CuInGa4Te8 (P-42m)

CuInGa4Te8 was built from CuInGa4Se8 (P-42m; itself a constructed crystal) by replacing Se by Te.

r2SCAN: meta-GGA DFT (our DFT code), gave the structure
HSE06: hybrid DFT (VASP), at the r2SCAN geometry

Computing times, on virtual CPUs of a shared AMD EPYC server
Method | k-points | One run
r2SCAN (our DFT code) | 4×4×2 | 98 s on 1 CPU
r2SCAN+rVV10 (our DFT code) | 4×4×2 | 42 s on 2 CPUs
HSE06 (VASP) | 2×2×1 | not given
Hartree-Fock (our DFT code) | 2×2×1 | 86 s on 1 CPU
One run is the wall time to compute the 14-atom cell from scratch, at fixed geometry with those k-points, plus any analysis of its bands, orbitals and charges, which differs between methods.

Spin-orbit coupling is left out of the properties listed below, though the crystal holds Te. For the thermal conductivity, force constants were fitted to randomly displaced supercells, with k-meshes of their own, for the phonons' Boltzmann equation with three-phonon, four-phonon and isotope scattering. The crystal is perfect, ordered and at its 0 K volume, and conduction and scattering by electrons are left out. With r2SCAN or PBEsol, half of about 90 measured crystals came within a fifth and nine in ten within a factor of 2, not counting the softest and most anharmonic, for which no value is given. A random alloy can conduct several times less than an ordered one, and tens of times less if its masses differ widely. A learned potential lacks long-range dipole forces, and is typically 10 to 25% from DFT.

data_CuInGa4Te8
_symmetry_space_group_name_H-M 'P-42m'
_symmetry_Int_Tables_number 111
_cell_length_a 5.971
_cell_length_b 5.971
_cell_length_c 12.279
_cell_angle_alpha 90
_cell_angle_beta 90
_cell_angle_gamma 90
loop_
_atom_site_label
_atom_site_fract_x
_atom_site_fract_y
_atom_site_fract_z
Cu1 0 0 0
Ga1 0 0.5 0.2378
Te1 0.2232 0.2232 0.3733
Te2 0.2598 0.7402 0.1114
In1 0.5 0.5 0.5

Property | r2SCAN | HSE06
Band gap (eV) | 0.62 | 1.06
Formation energy (eV/atom) | −0.388 | n/a
Volume per atom (Å³) | 31.27 | n/a
Mean lattice thermal conductivity at 300 K (W/(m K)) | 4.45 | n/a

In r2SCAN the gap is direct; the valence edge is mainly Te p; the conduction edge is mainly Ga s and Te p. Hartree-Fock typically makes a semiconductor's gap 5.9 eV too wide. Hartree-Fock in our DFT code disagrees on the band gap, giving 6.46 eV. LDA in the program GPAW disagrees on the band gap, giving 0.18 eV.

At 0 K, r2SCAN finds no imaginary vibration at the zone centre.